Relaxed structures: Fd-3m LaNi2(111) on P-6m2 InSe(0001)

4 cells of LaNi2(111) on 7 of InSe(0001), with [1-10] along [5-4-10]; the film is strained by +3.5% and +3.5% in the plane and −3.7% along its normal. The learned potential PET-MAD placed the film on the substrate, for up to three pairs of terminations. DFT then relaxed up to 6 Å on each side of the interface, with the rest of the substrate held and the rest of the film rigid, and the same atoms of each slab alone.

The interface (56 In, 24 La, 48 Ni and 56 Se atoms), relaxed in r2SCAN+rVV10:
184
Lattice="-2.013 10.4598 0 -8.0519 -6.9732 0 0 0 57.6" pbc="T T F"
Se -8.047 -6.966 6.787
Se -6.034 -3.48 6.787
Se -8.047 0.007 6.787
Se -4.021 0.007 6.787
Se -6.034 3.493 6.787
Se -2.008 3.493 6.787
Se -4.021 6.98 6.787
In -8.047 -4.643 8.058
In -6.034 -1.156 8.058
In -2.008 -1.156 8.058
In -8.047 2.331 8.058
In -4.021 2.331 8.058
In -6.034 5.817 8.058
In -2.008 5.817 8.058
In -8.052 -4.649 10.848
In -6.039 -1.162 10.848
In -2.013 -1.162 10.848
In -8.052 2.324 10.848
In -4.026 2.324 10.848
In -6.039 5.811 10.848
In -2.013 5.811 10.848
Se -6.039 -3.487 12.116
Se -8.052 0 12.116
Se -4.026 0 12.116
Se 0 0 12.116
Se -6.039 3.487 12.116
Se -2.013 3.487 12.116
Se -4.026 6.973 12.116
Se -8.052 -2.324 15.237
Se -4.026 -2.324 15.237
Se -6.039 1.162 15.237
Se -2.013 1.162 15.237
Se -8.052 4.649 15.237
Se -4.026 4.649 15.237
Se -2.013 8.135 15.237
In -6.039 -3.487 16.505
In -8.052 0 16.505
In -4.026 0 16.505
In 0 0 16.505
In -6.039 3.487 16.505
In -2.013 3.487 16.505
In -4.026 6.973 16.505
In -6.039 -3.487 19.293
In -8.052 0 19.293
In -4.026 0 19.293
In 0 0 19.293
In -6.039 3.487 19.293
In -2.013 3.487 19.293
In -4.026 6.973 19.293
Se -8.052 -2.324 20.561
Se -4.026 -2.324 20.561
Se -6.039 1.162 20.561
Se -2.013 1.162 20.561
Se -8.052 4.649 20.561
Se -4.026 4.649 20.561
Se -2.013 8.135 20.561
Se -6.039 -3.487 23.683
Se -8.052 0 23.683
Se -4.026 0 23.683
Se 0 0 23.683
Se -6.039 3.487 23.683
Se -2.013 3.487 23.683
Se -4.026 6.973 23.683
In -8.052 -4.649 24.95
In -6.039 -1.162 24.95
In -2.013 -1.162 24.95
In -8.052 2.324 24.95
In -4.026 2.324 24.95
In -6.039 5.811 24.95
In -2.013 5.811 24.95
In -8.052 -4.649 27.738
In -6.039 -1.162 27.738
In -2.013 -1.162 27.738
In -8.052 2.324 27.738
In -4.026 2.324 27.738
In -6.039 5.811 27.738
In -2.013 5.811 27.738
Se -6.039 -3.487 29.006
Se -8.052 0 29.006
Se -4.026 0 29.006
Se 0 0 29.006
Se -6.039 3.487 29.006
Se -2.013 3.487 29.006
Se -4.026 6.973 29.006
Se -8.052 -2.324 32.128
Se -4.026 -2.324 32.128
Se -6.039 1.162 32.128
Se -2.013 1.162 32.128
Se -8.052 4.649 32.128
Se -4.026 4.649 32.128
Se -2.013 8.135 32.128
In -4.035 -0.032 33.335
In -6.037 -3.492 33.352
In -6.02 3.473 33.425
In -2.015 3.511 33.403
In -4.051 6.965 33.361
In -2.017 10.429 33.415
In -8.057 0.006 33.568
In -6.234 -2.398 35.918
In -3.18 7.728 35.903
In -4.239 0.45 36.063
In -6.277 2.475 36.061
In -1.997 4.091 36.194
In -9.241 3.171 36.263
Se -1.803 1.377 36.611
In -8.323 -0.354 36.816
Se -6.63 -4.666 37.448
Se -4.496 4.4 37.383
Se -3.599 -1.962 37.454
La -6.987 3.976 39.015
La -3.021 6.559 39.056
La -6.413 -2.118 39.234
Se -9.67 2.406 39.219
La -2.512 0.625 39.329
Se -5.838 1.049 39.372
Ni -8.206 0.411 39.467
Ni -7.48 -4.966 39.595
Ni -4.065 3.622 39.554
Se -1.452 3.75 39.613
Ni -3.408 -2.098 39.692
Ni -8.864 -1.473 41.147
Ni -7.993 -6.813 41.263
Ni -4.757 1.922 41.273
Ni -1.88 -1.607 41.431
Ni -6.74 -0.019 41.37
Ni -5.417 4.516 41.407
Ni -7.873 5.375 41.415
Ni -5.973 6.949 41.43
Ni -1.572 7.987 41.353
Ni -8.467 -4.209 41.539
Ni -4.366 -0.782 41.464
Ni -2.844 3.58 41.529
La -7.448 2.55 42.284
La -3.393 6.138 42.652
La -6.478 -2.573 42.779
La -2.363 1.054 42.836
Ni -5.401 0.402 43.399
Ni -6.421 5.601 43.416
Ni -2.385 9.128 43.392
Ni -1.374 3.935 43.47
La -3.382 -1.944 43.817
La -8.461 -0.159 43.831
La -7.304 -5.565 43.861
La -4.561 3.303 43.893
Ni -5.397 -3.644 45.394
Ni -7.913 -2.768 45.396
Ni -5.903 -1.028 45.396
Ni -1.371 -0.157 45.394
Ni -3.887 0.719 45.396
Ni -6.404 1.586 45.394
Ni -8.919 2.462 45.396
Ni -1.877 2.459 45.396
Ni -6.909 4.202 45.396
Ni -2.378 5.073 45.394
Ni -4.893 5.949 45.396
Ni -2.883 7.689 45.396
La -7.408 -5.389 46.965
La -3.382 -1.902 46.965
La -8.414 -0.159 46.965
La -4.388 3.327 46.965
Ni -6.4 -2.48 47.401
Ni -2.374 1.006 47.401
Ni -7.407 2.749 47.401
Ni -3.381 6.236 47.401
La -5.393 0.425 47.781
La -1.366 3.911 47.781
La -6.399 5.655 47.781
La -2.373 9.141 47.781
Ni -6.893 -3.892 49.405
Ni -4.933 -2.191 49.403
Ni -7.381 -1.341 49.401
Ni -2.868 -0.405 49.405
Ni -7.9 1.338 49.405
Ni -0.907 1.296 49.403
Ni -3.355 2.146 49.401
Ni -5.94 3.039 49.403
Ni -8.387 3.889 49.401
Ni -3.874 4.825 49.405
Ni -1.914 6.526 49.403
Ni -4.361 7.376 49.401
La -5.408 0.444 50.843
La -1.382 3.931 50.843
La -6.414 5.674 50.843
La -2.388 9.161 50.843

The strained slab of Fd-3m LaNi2(111) alone (24 La and 48 Ni atoms), relaxed in r2SCAN+rVV10:
72
Lattice="-2.013 10.4598 0 -8.0519 -6.9732 0 0 0 25.6" pbc="T T F"
La -5.664 5.652 6.85
La -2.486 8.305 6.879
Ni -3.201 -2.155 7.346
La -6.268 -2.231 7.439
La -2.592 0.864 7.434
Ni -6.976 -5.992 7.498
La -7.114 2.388 7.938
Ni -4.431 3.397 8.065
Ni -8.456 -0.285 8.171
Ni -5.768 -4.729 8.97
Ni -8.222 -4.598 9.03
Ni -0.272 -0.069 9.005
Ni -8.739 -2.278 9.165
Ni -4.207 -0.947 9.236
Ni -6.431 -0.145 9.243
Ni -4.584 1.401 9.245
Ni -2.478 3.144 9.208
Ni -5.867 7.094 9.282
Ni -3.915 8.7 9.291
Ni -9.562 1.248 9.372
Ni -5.74 4.648 9.379
La -3.183 5.913 10.053
La -6.583 -2.764 10.894
La -2.125 1.025 10.941
La -8.624 4.084 11.125
Ni -5.26 0.223 11.289
Ni -1.419 3.858 11.337
Ni -6.392 5.711 11.33
Ni -2.487 9.041 11.326
La -8.259 0.102 11.511
La -4.753 3.152 11.513
La -3.315 -2.074 11.702
Ni -5.414 -3.699 13.254
Ni -7.93 -2.823 13.255
Ni -5.92 -1.083 13.255
Ni -1.388 -0.213 13.254
Ni -3.904 0.663 13.255
Ni -6.421 1.531 13.254
Ni -8.936 2.407 13.255
Ni -1.894 2.403 13.255
Ni -6.926 4.147 13.255
Ni -2.395 5.017 13.254
Ni -4.91 5.893 13.255
Ni -2.9 7.633 13.255
La -7.425 -5.445 14.824
La -3.399 -1.958 14.824
La -8.431 -0.215 14.824
La -4.405 3.272 14.824
Ni -6.417 -2.536 15.26
Ni -2.391 0.951 15.26
Ni -7.424 2.694 15.26
Ni -3.398 6.18 15.26
La -5.409 0.369 15.64
La -1.383 3.856 15.64
La -6.416 5.599 15.64
La -2.39 9.086 15.64
Ni -6.91 -3.947 17.264
Ni -4.95 -2.246 17.262
Ni -7.398 -1.396 17.26
Ni -2.884 -0.461 17.264
Ni -0.924 1.24 17.262
Ni -7.917 1.282 17.264
Ni -3.372 2.09 17.26
Ni -5.956 2.984 17.262
Ni -8.404 3.833 17.26
Ni -3.891 4.769 17.264
Ni -1.93 6.47 17.262
Ni -4.378 7.32 17.26
La -5.425 0.389 18.702
La -1.399 3.875 18.702
La -6.431 5.619 18.702
La -2.405 9.105 18.702

The interface (56 In, 24 La, 48 Ni and 56 Se atoms), relaxed in r2SCAN+rVV10:
184
Lattice="-2.013 10.4598 0 -8.0519 -6.9732 0 0 0 60.48" pbc="T T F"
Se -8.047 -6.966 7.937
Se -6.034 -3.48 7.937
Se -8.047 0.007 7.937
Se -4.021 0.007 7.937
Se -6.034 3.493 7.937
Se -2.008 3.493 7.937
Se -4.021 6.98 7.937
In -8.047 -4.643 9.208
In -6.034 -1.156 9.208
In -2.008 -1.156 9.208
In -8.047 2.331 9.208
In -4.021 2.331 9.208
In -6.034 5.817 9.208
In -2.008 5.817 9.208
In -8.052 -4.649 11.998
In -6.039 -1.162 11.998
In -2.013 -1.162 11.998
In -8.052 2.324 11.998
In -4.026 2.324 11.998
In -6.039 5.811 11.998
In -2.013 5.811 11.998
Se -6.039 -3.487 13.266
Se -8.052 0 13.266
Se -4.026 0 13.266
Se 0 0 13.266
Se -6.039 3.487 13.266
Se -2.013 3.487 13.266
Se -4.026 6.973 13.266
Se -8.052 -2.324 16.387
Se -4.026 -2.324 16.387
Se -6.039 1.162 16.387
Se -2.013 1.162 16.387
Se -8.052 4.649 16.387
Se -4.026 4.649 16.387
Se -2.013 8.135 16.387
In -6.039 -3.487 17.655
In -8.052 0 17.655
In -4.026 0 17.655
In 0 0 17.655
In -6.039 3.487 17.655
In -2.013 3.487 17.655
In -4.026 6.973 17.655
In -6.039 -3.487 20.443
In -8.052 0 20.443
In -4.026 0 20.443
In 0 0 20.443
In -6.039 3.487 20.443
In -2.013 3.487 20.443
In -4.026 6.973 20.443
Se -8.052 -2.324 21.711
Se -4.026 -2.324 21.711
Se -6.039 1.162 21.711
Se -2.013 1.162 21.711
Se -8.052 4.649 21.711
Se -4.026 4.649 21.711
Se -2.013 8.135 21.711
Se -6.039 -3.487 24.833
Se -8.052 0 24.833
Se -4.026 0 24.833
Se 0 0 24.833
Se -6.039 3.487 24.833
Se -2.013 3.487 24.833
Se -4.026 6.973 24.833
In -8.052 -4.649 26.1
In -6.039 -1.162 26.1
In -2.013 -1.162 26.1
In -8.052 2.324 26.1
In -4.026 2.324 26.1
In -6.039 5.811 26.1
In -2.013 5.811 26.1
In -8.052 -4.649 28.888
In -6.039 -1.162 28.888
In -2.013 -1.162 28.888
In -8.052 2.324 28.888
In -4.026 2.324 28.888
In -6.039 5.811 28.888
In -2.013 5.811 28.888
Se -6.039 -3.487 30.156
Se -8.052 0 30.156
Se -4.026 0 30.156
Se 0 0 30.156
Se -6.039 3.487 30.156
Se -2.013 3.487 30.156
Se -4.026 6.973 30.156
Se -8.052 -2.324 33.278
Se -4.026 -2.324 33.278
Se -6.039 1.162 33.278
Se -2.013 1.162 33.278
Se -8.052 4.649 33.278
Se -4.026 4.649 33.278
Se -2.013 8.135 33.278
In -8.048 -0.001 34.438
In -6.007 -3.477 34.531
In -0.034 0.006 34.521
In -4.076 0.029 34.63
In -6.051 3.492 34.62
In -1.998 3.457 34.579
In -4.054 7.005 34.605
In -2.572 -1.19 36.678
In -4.38 5.54 37.125
In -7.796 -0.116 37.215
In -9.639 3.28 37.31
In -5.697 -3.804 37.371
In -2.165 3.629 37.447
In -6.812 3.817 37.452
Se -2.03 7.734 38.446
Se -7.811 -2.466 38.532
Se -1.748 1.058 38.456
Se -6.056 1.373 38.593
Se -3.913 -2.299 38.762
La -4.027 6.46 40.427
La -4.001 0.205 40.531
La -8.45 -4.492 40.698
La -8.191 1.344 40.75
Se -3.379 3.499 40.826
Se -7.561 4.422 41.047
Ni -6.958 6.06 42.526
Ni -6.054 0.504 42.642
Ni -4.119 2.11 42.598
Ni -6.561 2.916 42.591
Ni -9.245 3.908 42.589
Ni -1.925 4.228 42.565
Ni -5.028 7.607 42.635
Ni -3.069 9.237 42.618
Ni -5.455 -1.957 42.675
Ni -8.031 -1.116 42.668
Ni -1.546 1.245 42.683
Ni -2.387 6.729 42.653
La -4.548 4.797 43.673
La -7.482 -3.789 43.996
La -3.467 -0.417 44.033
La -8.614 1.407 44.098
Ni -4.511 -3.274 44.601
Ni -0.472 0.212 44.629
Ni -5.509 1.959 44.605
Ni -1.489 5.418 44.602
La -7.496 4.328 45.025
La -6.518 -0.906 45.085
La -2.497 2.587 45.062
La -3.555 7.662 45.088
Ni -8.042 -5.307 46.595
Ni -6.029 -3.561 46.596
Ni -8.541 -2.69 46.596
Ni -4.016 -1.82 46.595
Ni -9.048 -0.077 46.595
Ni -2.003 -0.075 46.596
Ni -4.515 0.796 46.596
Ni -7.035 1.669 46.596
Ni -9.547 2.539 46.596
Ni -5.022 3.409 46.595
Ni -3.01 5.155 46.596
Ni -5.521 6.026 46.596
La -6.53 -0.951 48.178
La -2.504 2.535 48.178
La -7.536 4.278 48.178
La -3.51 7.765 48.178
Ni -7.536 -3.857 48.546
Ni -3.51 -0.371 48.546
Ni -8.543 1.373 48.546
Ni -4.517 4.859 48.546
La -4.518 -3.278 49.081
La -0.492 0.209 49.081
La -5.525 1.952 49.081
La -1.499 5.439 49.081
Ni -6.615 -4.924 50.587
Ni -7.078 -2.521 50.587
Ni -2.589 -1.438 50.587
Ni -4.897 -0.637 50.583
Ni -7.621 0.306 50.587
Ni -3.052 0.966 50.587
Ni -8.085 2.709 50.587
Ni -0.871 2.85 50.583
Ni -3.595 3.792 50.587
Ni -5.903 4.593 50.583
Ni -4.059 6.196 50.587
Ni -1.877 8.08 50.583
Ni -6.519 -0.946 52.202
Ni -2.493 2.541 52.202
Ni -7.526 4.284 52.202
Ni -3.5 7.771 52.202
La -4.522 -3.274 52.293
La -0.496 0.213 52.293
La -5.528 1.956 52.293
La -1.502 5.443 52.293

The strained slab of Fd-3m LaNi2(111) alone (24 La and 48 Ni atoms), relaxed in r2SCAN+rVV10:
72
Lattice="-2.013 10.4598 0 -8.0519 -6.9732 0 0 0 25.6" pbc="T T F"
La -5.438 -0.906 6.944
La -5.301 3.569 7.039
La -7.533 -4.702 7.216
La -9.19 0.964 7.242
Ni -6.332 0.654 8.704
Ni -5.754 -2.467 8.774
Ni -8.222 -1.276 8.76
Ni -1.573 1.392 8.8
Ni -4.207 2.163 8.757
Ni -6.889 3.048 8.784
Ni -9.254 3.835 8.801
Ni -2.179 3.964 8.847
Ni -7.166 5.631 8.778
Ni -2.63 6.56 8.835
Ni -5.202 7.416 8.81
Ni -3.076 9.138 8.844
La -3.528 -0.411 9.902
La -4.636 4.92 10.133
La -7.812 -3.791 10.356
La -8.701 1.319 10.441
Ni -4.649 -3.273 10.796
Ni -0.647 0.227 10.808
Ni -5.67 1.975 10.786
Ni -1.636 5.445 10.811
La -6.526 -0.921 11.245
La -2.759 2.515 11.287
La -7.675 4.352 11.283
La -3.722 7.793 11.316
Ni -8.193 -5.303 12.81
Ni -6.18 -3.558 12.811
Ni -8.692 -2.687 12.811
Ni -4.167 -1.817 12.81
Ni -9.2 -0.073 12.81
Ni -2.154 -0.071 12.811
Ni -4.666 0.8 12.811
Ni -7.186 1.672 12.811
Ni -9.698 2.543 12.811
Ni -5.174 3.413 12.81
Ni -3.161 5.159 12.811
Ni -5.672 6.03 12.811
La -6.681 -0.948 14.394
La -2.655 2.539 14.394
La -7.688 4.282 14.394
La -3.662 7.769 14.394
Ni -7.687 -3.853 14.762
Ni -3.661 -0.367 14.762
Ni -8.694 1.376 14.762
Ni -4.668 4.863 14.762
La -4.669 -3.274 15.297
La -0.643 0.212 15.297
La -5.676 1.956 15.297
La -1.65 5.442 15.297
Ni -6.766 -4.92 16.802
Ni -7.229 -2.517 16.803
Ni -2.74 -1.434 16.802
Ni -5.048 -0.633 16.799
Ni -7.772 0.309 16.802
Ni -3.203 0.97 16.803
Ni -8.236 2.713 16.803
Ni -1.022 2.853 16.799
Ni -3.747 3.796 16.802
Ni -6.054 4.597 16.799
Ni -4.21 6.2 16.803
Ni -2.028 8.083 16.799
Ni -6.67 -0.942 18.417
Ni -2.644 2.545 18.417
Ni -7.677 4.288 18.417
Ni -3.651 7.774 18.417
La -4.673 -3.27 18.508
La -0.647 0.217 18.508
La -5.679 1.96 18.508
La -1.653 5.446 18.508
